Relaxed structures from a DFT study of these cases:
- Si in place of one Cu atom in the top plane of the Cu(111) surface
- Si in place of one Cu atom 2.1 Å below the Cu(111) surface
- Si in place of one Cu atom 4.1 Å below the Cu(111) surface

They can include metastable forms, forms that only their symmetry keeps from distorting, and reference structures, such as a clean host or a free molecule. Many lattices were held, and may come from another functional. Learned potentials proposed many of the starting structures, and made any amorphous part.

A slab (53 Cu and 1 Si atoms), relaxed in rev-vdW-DF2 with the first 18 atoms held:
54
Lattice="7.6515 0 0 -3.8258 6.6264 0 0 0 23.9" pbc="T T F"
Cu 0 0 5.5
Cu 2.55 0 5.5
Cu 5.101 0 5.5
Cu -1.275 2.209 5.5
Cu 1.275 2.209 5.5
Cu 3.826 2.209 5.5
Cu -2.55 4.418 5.5
Cu 0 4.418 5.5
Cu 2.55 4.418 5.5
Cu 0 1.472 7.583
Cu 2.551 1.472 7.583
Cu 5.101 1.472 7.583
Cu -1.275 3.681 7.583
Cu 1.275 3.681 7.583
Cu 3.826 3.681 7.583
Cu -2.551 5.89 7.583
Cu 0 5.89 7.583
Cu 2.55 5.89 7.583
Cu 1.276 0.737 9.675
Cu 3.822 0.739 9.664
Cu 6.38 0.739 9.664
Cu 0.001 2.942 9.664
Cu 2.551 2.941 9.664
Cu 5.101 2.945 9.665
Cu -1.278 5.156 9.664
Cu 1.275 5.154 9.659
Cu 3.83 5.156 9.664
Cu 5.102 0.004 11.731
Cu -1.272 2.209 11.744
Cu 3.826 2.209 11.743
Cu -2.548 4.42 11.744
Cu -0.001 4.417 11.731
Cu 2.555 4.416 11.731
Cu 0.001 0.001 11.757
Cu 2.554 0 11.757
Cu 1.278 2.212 11.757
Cu -0.001 1.478 13.842
Cu 2.56 1.478 13.843
Cu 5.104 1.478 13.819
Cu -1.274 3.682 13.82
Cu 1.279 3.699 13.821
Cu 3.832 3.681 13.819
Cu -2.546 5.886 13.842
Cu 0.017 5.885 13.821
Cu 2.542 5.885 13.822
Cu 1.28 0.739 15.884
Cu 3.841 0.724 15.914
Cu 6.37 0.725 15.913
Cu 5.105 2.947 15.875
Cu 0.012 2.965 15.914
Cu 2.547 2.965 15.914
Cu -1.252 5.154 15.913
Si 1.279 5.156 15.943
Cu 3.813 5.154 15.913

A slab (53 Cu and 1 Si atoms), relaxed in rev-vdW-DF2 with the first 18 atoms held:
54
Lattice="7.6515 0 0 -3.8258 6.6264 0 0 0 23.9" pbc="T T F"
Cu 0 0 5.5
Cu 2.55 0 5.5
Cu 5.101 0 5.5
Cu -1.275 2.209 5.5
Cu 1.275 2.209 5.5
Cu 3.826 2.209 5.5
Cu -2.55 4.418 5.5
Cu 0 4.418 5.5
Cu 2.55 4.418 5.5
Cu 0 1.472 7.583
Cu 2.551 1.472 7.583
Cu 5.101 1.472 7.583
Cu -1.275 3.681 7.583
Cu 1.275 3.681 7.583
Cu 3.826 3.681 7.583
Cu -2.551 5.89 7.583
Cu 0 5.89 7.583
Cu 2.55 5.89 7.583
Cu 1.278 0.734 9.672
Cu 3.825 0.736 9.668
Cu 6.373 0.734 9.672
Cu 0 2.948 9.672
Cu 2.548 2.943 9.663
Cu 5.103 2.943 9.663
Cu -1.276 5.153 9.668
Cu 1.275 5.153 9.668
Cu 3.825 5.155 9.663
Cu 1.275 2.207 11.744
Cu 3.825 2.22 11.736
Cu 6.376 2.207 11.744
Cu 2.56 4.409 11.736
Cu 5.09 4.409 11.736
Cu 3.826 6.625 11.744
Cu -0.001 4.419 11.756
Cu -1.272 6.623 11.755
Cu 1.271 6.623 11.755
Cu 0 1.469 13.838
Cu 2.548 1.467 13.827
Cu 5.103 1.467 13.827
Cu -1.273 3.676 13.828
Cu 1.272 3.676 13.828
Cu 3.825 3.677 13.835
Cu -2.55 5.889 13.828
Si 0 5.886 13.809
Cu 2.55 5.889 13.828
Cu 1.269 0.736 15.912
Cu 3.825 0.724 15.879
Cu 6.381 0.736 15.912
Cu 0 2.933 15.912
Cu 2.552 2.941 15.892
Cu 5.099 2.941 15.892
Cu 3.825 5.147 15.892
Cu -1.268 5.152 15.88
Cu 1.267 5.152 15.88

A slab (53 Cu and 1 Si atoms), relaxed in rev-vdW-DF2 with the first 18 atoms held:
54
Lattice="7.6515 0 0 -3.8258 6.6264 0 0 0 23.9" pbc="T T F"
Cu 0 0 5.5
Cu 2.55 0 5.5
Cu 5.101 0 5.5
Cu -1.275 2.209 5.5
Cu 1.275 2.209 5.5
Cu 3.826 2.209 5.5
Cu -2.55 4.418 5.5
Cu 0 4.418 5.5
Cu 2.55 4.418 5.5
Cu 0 1.472 7.583
Cu 2.551 1.472 7.583
Cu 5.101 1.472 7.583
Cu -1.275 3.681 7.583
Cu 1.275 3.681 7.583
Cu 3.826 3.681 7.583
Cu -2.551 5.89 7.583
Cu 0 5.89 7.583
Cu 2.55 5.89 7.583
Cu 1.275 0.736 9.668
Cu 3.826 0.749 9.659
Cu 6.376 0.736 9.668
Cu 2.561 2.939 9.659
Cu 5.09 2.939 9.659
Cu 0 2.951 9.672
Cu -1.271 5.151 9.672
Cu 1.27 5.151 9.672
Cu 3.826 5.154 9.668
Cu 0 0 11.743
Cu -1.274 2.21 11.743
Cu 1.274 2.21 11.743
Cu 3.825 2.208 11.75
Cu -2.549 4.418 11.743
Si 0 4.418 11.744
Cu 2.548 4.418 11.744
Cu -1.275 6.625 11.743
Cu 1.274 6.625 11.743
Cu 0 1.46 13.841
Cu 2.549 1.471 13.828
Cu 5.102 1.471 13.828
Cu -1.273 3.682 13.811
Cu 1.273 3.682 13.812
Cu 3.826 3.683 13.828
Cu -2.561 5.895 13.841
Cu 0 5.887 13.811
Cu 2.56 5.895 13.841
Cu 1.278 0.738 15.895
Cu 3.825 0.73 15.876
Cu 6.373 0.738 15.895
Cu 0 2.946 15.879
Cu 2.545 2.947 15.876
Cu 5.106 2.947 15.876
Cu 3.826 5.15 15.895
Cu -1.274 5.152 15.879
Cu 1.273 5.152 15.879
